Relaxed structures: Fd-3m Ge(110) on Pm-3m SrZrO3(100)

3 cells of Ge(110) on 4 of SrZrO3(100), with [001] along [011]; the film is strained by +3.5% and −2.4% in the plane and −0.6% along its normal. The learned potential PET-MAD placed the film on the substrate, for up to three pairs of terminations. DFT then relaxed up to 6 Å on each side of the interface, with the rest of the substrate held and the rest of the film rigid, and the same atoms of each slab alone.

The interface (Ge66H6O60Sr20Zr20), relaxed in r2SCAN+rVV10:
172
Lattice="4.1398 4.1398 0 -8.2797 8.2797 0 0 0 56" pbc="T T F"
Zr -2.072 6.205 6.843
Zr 2.068 6.205 6.843
Zr -6.212 10.345 6.843
Zr -2.072 10.345 6.843
O 0.002 2.064 6.856
O -2.065 4.136 6.855
O 2.075 4.136 6.855
O -4.138 6.204 6.856
O 0.002 6.204 6.856
O -6.204 8.276 6.855
O -2.064 8.276 6.855
O -4.138 10.344 6.856
Sr -0.008 4.134 8.676
Sr 4.132 4.134 8.676
Sr -4.148 8.274 8.676
Sr -0.008 8.274 8.676
O -2.065 2.068 8.796
O -6.205 6.208 8.796
O -2.065 6.208 8.796
O -6.205 10.348 8.796
Zr -2.069 2.069 10.888
O 0.004 2.07 10.882
Zr 2.07 2.069 10.888
O -2.056 4.139 10.884
O 2.084 4.139 10.884
Zr -6.209 6.209 10.888
O -4.136 6.21 10.882
Zr -2.069 6.209 10.888
O 0.004 6.21 10.882
O -6.196 8.279 10.884
O -2.056 8.279 10.884
O -4.136 10.35 10.882
Sr 0 0 12.934
O -2.07 2.07 12.934
O 2.07 2.07 12.934
Sr -4.14 4.14 12.934
Sr 0 4.14 12.934
O -6.21 6.21 12.934
O -2.07 6.21 12.934
Sr -4.14 8.28 12.934
Zr -2.07 2.07 15.003
O 0 2.07 15.003
Zr 2.07 2.07 15.003
O -2.07 4.14 15.003
O 2.07 4.14 15.003
Zr -6.21 6.21 15.003
O -4.14 6.21 15.003
Zr -2.07 6.21 15.003
O 0 6.21 15.003
O -6.21 8.28 15.003
O -2.07 8.28 15.003
O -4.14 10.35 15.003
Sr 0 0 17.073
O -2.07 2.07 17.073
O 2.07 2.07 17.073
Sr -4.14 4.14 17.073
Sr 0 4.14 17.073
O -6.21 6.21 17.073
O -2.07 6.21 17.073
Sr -4.14 8.28 17.073
Zr -2.07 2.07 19.143
O 0 2.07 19.143
Zr 2.07 2.07 19.143
O -2.07 4.14 19.143
O 2.07 4.14 19.143
Zr -6.21 6.21 19.143
O -4.14 6.21 19.143
Zr -2.07 6.21 19.143
O 0 6.21 19.143
O -6.21 8.28 19.143
O -2.07 8.28 19.143
O -4.14 10.35 19.143
Sr -8.175 8.273 21.142
Sr -4.164 8.347 21.141
Sr -4.019 4.129 21.179
Sr 0.024 4.266 21.189
O -1.991 6.009 21.216
O 1.905 6.317 21.208
O -6.143 10.103 21.223
O -2.234 10.483 21.216
O 2.501 4.115 22.973
O -4.109 6.684 23.034
O -1.615 8.29 23.076
Zr 2.042 2.083 23.24
O 0.009 2.552 23.152
Zr -2.088 6.257 23.231
Zr -2.042 2.075 23.319
O -0.019 5.875 23.337
Zr -2.077 10.332 23.326
O -2.425 4.175 23.491
O -6.605 8.309 23.502
O -4.153 9.977 23.49
Sr 3.913 4.039 25.217
Sr 0.091 4.205 25.184
O 2.127 5.721 25.234
O -5.711 6.082 25.242
Sr -4.306 8.103 25.21
Sr -0.079 8.34 25.213
O 1.906 2.459 25.349
O -2.253 6.531 25.377
Ge 1.738 1.773 27.107
Ge -1.897 6.428 27.219
Ge -1.988 3.99 27.772
Ge -4.118 10.19 27.795
Ge 0.375 3.36 28.508
Ge -3.474 7.871 28.542
Ge -3.161 3.649 29.894
Ge -3.727 11.374 29.89
Ge -0.235 1.371 30.007
Ge 1.413 5.313 29.989
Ge -5.399 6.79 30.009
Ge -1.441 8.44 30.009
Ge -2.016 4.841 31.92
Ge -4.912 10.234 31.92
Ge 0.872 2.168 32.055
Ge 0.44 4.552 32.084
Ge -2.231 7.333 32.063
Ge -4.613 7.779 32.086
Ge -0.172 1.152 34.016
Ge -2.932 3.912 34.016
Ge 1.544 5.627 34.016
Ge -5.692 6.672 34.016
Ge -1.215 8.387 34.016
Ge -3.975 11.147 34.016
Ge 0.855 2.177 36.004
Ge 0.518 4.602 36.004
Ge -1.905 4.937 36.004
Ge -2.242 7.362 36.004
Ge -4.665 7.697 36.004
Ge -5.002 10.122 36.004
Ge -0.172 1.152 37.993
Ge -2.932 3.912 37.993
Ge 1.544 5.627 37.993
Ge -5.692 6.672 37.993
Ge -1.215 8.387 37.993
Ge -3.975 11.147 37.993
Ge 0.855 2.177 39.981
Ge 0.518 4.602 39.981
Ge -1.905 4.937 39.981
Ge -2.242 7.362 39.981
Ge -4.665 7.697 39.981
Ge -5.002 10.122 39.981
Ge -0.172 1.152 41.97
Ge -2.932 3.912 41.97
Ge 1.544 5.627 41.97
Ge -5.692 6.672 41.97
Ge -1.215 8.387 41.97
Ge -3.975 11.147 41.97
Ge 0.857 2.174 43.956
Ge 0.524 4.6 43.956
Ge -1.903 4.934 43.956
Ge -2.236 7.36 43.956
Ge -4.662 7.694 43.956
Ge -4.996 10.12 43.956
Ge -0.168 1.145 45.942
Ge -2.928 3.905 45.942
Ge 1.551 5.623 45.944
Ge -5.688 6.665 45.942
Ge -1.209 8.383 45.944
Ge -3.969 11.143 45.944
Ge 0.879 2.189 47.883
Ge 0.506 4.577 47.885
Ge -1.881 4.949 47.883
Ge -2.254 7.337 47.885
Ge -4.641 7.709 47.883
Ge -5.014 10.097 47.885
H 0.265 1.58 49.157
H -2.495 4.34 49.157
H 1.116 5.187 49.161
H -5.255 7.099 49.157
H -1.644 7.947 49.161
H -4.404 10.707 49.161

The strained slab of Fd-3m Ge(110) alone (Ge66H6), relaxed in r2SCAN+rVV10:
72
Lattice="4.1398 4.1398 0 -8.2797 8.2797 0 0 0 34.56" pbc="T T F"
Ge 0.73 2.013 6.63
Ge -2.03 4.773 6.63
Ge -4.79 7.533 6.63
Ge 0.234 4.278 7.395
Ge -2.526 7.037 7.395
Ge -5.286 9.797 7.395
Ge -0.138 1.146 8.838
Ge -2.898 3.906 8.838
Ge -5.658 6.666 8.838
Ge 1.586 5.629 8.872
Ge -1.174 8.389 8.872
Ge -3.934 11.149 8.872
Ge 0.859 2.143 10.854
Ge 0.525 4.568 10.867
Ge -1.9 4.903 10.854
Ge -2.235 7.328 10.867
Ge -4.66 7.663 10.854
Ge -4.995 10.088 10.867
Ge -0.156 1.128 12.854
Ge -2.916 3.888 12.854
Ge 1.56 5.603 12.853
Ge -5.676 6.648 12.854
Ge -1.2 8.363 12.853
Ge -3.96 11.123 12.853
Ge 0.87 2.153 14.842
Ge 0.534 4.578 14.842
Ge -1.89 4.913 14.842
Ge -2.226 7.338 14.842
Ge -4.65 7.673 14.842
Ge -4.986 10.098 14.842
Ge -0.156 1.128 16.831
Ge -2.916 3.888 16.831
Ge 1.56 5.603 16.83
Ge -5.676 6.648 16.831
Ge -1.2 8.363 16.83
Ge -3.96 11.123 16.83
Ge 0.87 2.153 18.819
Ge 0.534 4.578 18.819
Ge -1.89 4.913 18.819
Ge -2.226 7.338 18.819
Ge -4.65 7.673 18.819
Ge -4.986 10.098 18.819
Ge -0.156 1.128 20.808
Ge -2.916 3.888 20.808
Ge 1.56 5.603 20.808
Ge -5.676 6.648 20.808
Ge -1.2 8.363 20.808
Ge -3.96 11.123 20.808
Ge 0.873 2.149 22.794
Ge 0.539 4.576 22.794
Ge -1.887 4.909 22.794
Ge -2.22 7.336 22.794
Ge -4.647 7.669 22.794
Ge -4.98 10.096 22.794
Ge -0.153 1.121 24.779
Ge -2.913 3.881 24.779
Ge 1.567 5.599 24.782
Ge -5.673 6.641 24.779
Ge -1.193 8.359 24.782
Ge -3.953 11.119 24.782
Ge 0.894 2.165 26.721
Ge 0.522 4.553 26.723
Ge -1.866 4.925 26.721
Ge -2.238 7.313 26.723
Ge -4.626 7.684 26.721
Ge -4.998 10.073 26.723
H 0.281 1.555 27.995
H -2.479 4.315 27.995
H 1.131 5.163 27.999
H -5.239 7.075 27.995
H -1.628 7.923 27.999
H -4.388 10.683 27.999

The interface (Ge66H6O60Sr20Zr20), relaxed in r2SCAN+rVV10:
172
Lattice="4.1398 4.1398 0 -8.2797 8.2797 0 0 0 56" pbc="T T F"
O 2.052 2.053 6.824
O -2.088 6.193 6.824
O 2.052 6.193 6.824
O -2.088 10.333 6.824
Sr 0.012 0.011 7.135
Sr -4.128 4.151 7.135
Sr 0.012 4.151 7.135
Sr -4.128 8.29 7.135
Zr 2.069 2.069 8.849
Zr -2.071 6.209 8.849
Zr 2.069 6.209 8.849
Zr -2.071 10.349 8.849
O -0.002 2.063 8.906
O -2.073 4.137 8.905
O 2.067 4.137 8.905
O -4.142 6.203 8.906
O -0.002 6.203 8.906
O -6.213 8.277 8.905
O -2.073 8.277 8.905
O -4.142 10.342 8.906
O 2.069 2.069 10.981
Sr 0 4.137 11.041
O -2.07 6.209 10.981
O 2.069 6.209 10.981
Sr -4.14 8.277 11.041
Sr 0 8.277 11.041
O -2.07 10.348 10.981
Sr -4.14 12.417 11.041
Zr -2.07 2.07 13.037
O 0 2.07 13.037
Zr 2.07 2.07 13.037
O -2.07 4.14 13.037
O 2.07 4.14 13.037
Zr -6.21 6.21 13.037
O -4.14 6.21 13.037
Zr -2.07 6.21 13.037
O 0 6.21 13.037
O -6.21 8.28 13.037
O -2.07 8.28 13.037
O -4.14 10.35 13.037
Sr 0 0 15.106
O -2.07 2.07 15.106
O 2.07 2.07 15.106
Sr -4.14 4.14 15.106
Sr 0 4.14 15.106
O -6.21 6.21 15.106
O -2.07 6.21 15.106
Sr -4.14 8.28 15.106
Zr -2.07 2.07 17.176
O 0 2.07 17.176
Zr 2.07 2.07 17.176
O -2.07 4.14 17.176
O 2.07 4.14 17.176
Zr -6.21 6.21 17.176
O -4.14 6.21 17.176
Zr -2.07 6.21 17.176
O 0 6.21 17.176
O -6.21 8.28 17.176
O -2.07 8.28 17.176
O -4.14 10.35 17.176
Sr 0 0 19.246
O -2.07 2.07 19.246
O 2.07 2.07 19.246
Sr -4.14 4.14 19.246
Sr 0 4.14 19.246
O -6.21 6.21 19.246
O -2.07 6.21 19.246
Sr -4.14 8.28 19.246
O 0.01 6.65 21.086
O -5.767 8.287 21.102
O -1.656 4.127 21.288
Zr -2.031 6.209 21.309
Zr 2.032 6.21 21.301
Zr -6.221 6.254 21.316
Zr -6.221 10.311 21.288
O -4.15 10.765 21.255
O -0.027 1.673 21.362
O 1.682 4.111 21.372
O -4.113 5.862 21.426
O -2.426 8.311 21.416
Sr 4.06 4.082 23.344
O -1.561 6.134 23.331
Sr -0.002 8.227 23.312
Sr -4.204 8.282 23.317
Sr -0.017 4.143 23.372
O 1.637 6.216 23.38
O -6.323 6.709 23.366
O -6.112 9.973 23.356
O -2.039 8.312 24.807
O -0.028 1.968 24.861
O -4.144 6.255 24.868
O -2.104 4.141 25.076
O 2.009 4.113 25.106
O -4.15 10.404 25.172
Zr -2.011 2.11 25.348
Zr 2.042 2.117 25.315
Zr -2.195 6.21 25.272
Zr -2.112 10.255 25.329
O 0.029 6.167 26.122
O -6.066 8.296 26.163
Ge -0.324 3.165 27.718
Ge -2.867 8.677 27.784
Ge -5.349 8.758 27.841
Ge -0.42 5.635 27.882
Ge -2.821 6.202 27.994
Ge 2.005 2.744 28.316
Ge 0.702 6.808 29.781
Ge -6.573 7.786 29.829
Ge -1.013 2.314 29.935
Ge 3.408 4.018 29.869
Ge -3.803 5.096 29.901
Ge -2.104 9.503 29.929
Ge -0.326 5.787 31.821
Ge -5.55 8.848 31.839
Ge 2.422 2.989 31.904
Ge 0.008 3.353 31.892
Ge -2.761 6.081 31.887
Ge -3.117 8.505 31.902
Ge -1.032 2.315 33.866
Ge 3.444 4.03 33.866
Ge -3.792 5.075 33.866
Ge 0.684 6.79 33.866
Ge -6.552 7.835 33.866
Ge -2.076 9.55 33.866
Ge 2.418 3.005 35.855
Ge -0.006 3.34 35.854
Ge -0.342 5.765 35.855
Ge -2.765 6.1 35.854
Ge -3.102 8.525 35.855
Ge -5.525 8.86 35.854
Ge -1.032 2.315 37.843
Ge 3.444 4.03 37.843
Ge -3.792 5.075 37.843
Ge 0.684 6.79 37.843
Ge -6.552 7.835 37.843
Ge -2.076 9.55 37.843
Ge 2.418 3.005 39.832
Ge -0.006 3.34 39.831
Ge -0.342 5.765 39.832
Ge -2.765 6.1 39.831
Ge -3.102 8.525 39.832
Ge -5.525 8.86 39.831
Ge -1.032 2.315 41.82
Ge 3.444 4.03 41.82
Ge -3.792 5.075 41.82
Ge 0.684 6.79 41.82
Ge -6.552 7.835 41.82
Ge -2.076 9.55 41.82
Ge 2.424 3.003 43.807
Ge -0.003 3.336 43.806
Ge -0.336 5.763 43.807
Ge -2.763 6.096 43.806
Ge -3.096 8.523 43.807
Ge -5.522 8.856 43.806
Ge -1.029 2.308 45.792
Ge 3.451 4.026 45.794
Ge -3.788 5.067 45.792
Ge 0.691 6.786 45.794
Ge -6.548 7.827 45.792
Ge -2.069 9.546 45.794
Ge 2.406 2.98 47.736
Ge 0.018 3.352 47.733
Ge -0.354 5.74 47.736
Ge -2.741 6.111 47.733
Ge -3.114 8.5 47.736
Ge -5.501 8.871 47.733
H -0.595 2.742 49.008
H 3.016 3.59 49.011
H -3.355 5.502 49.008
H 0.256 6.35 49.011
H -6.115 8.262 49.008
H -2.504 9.11 49.011
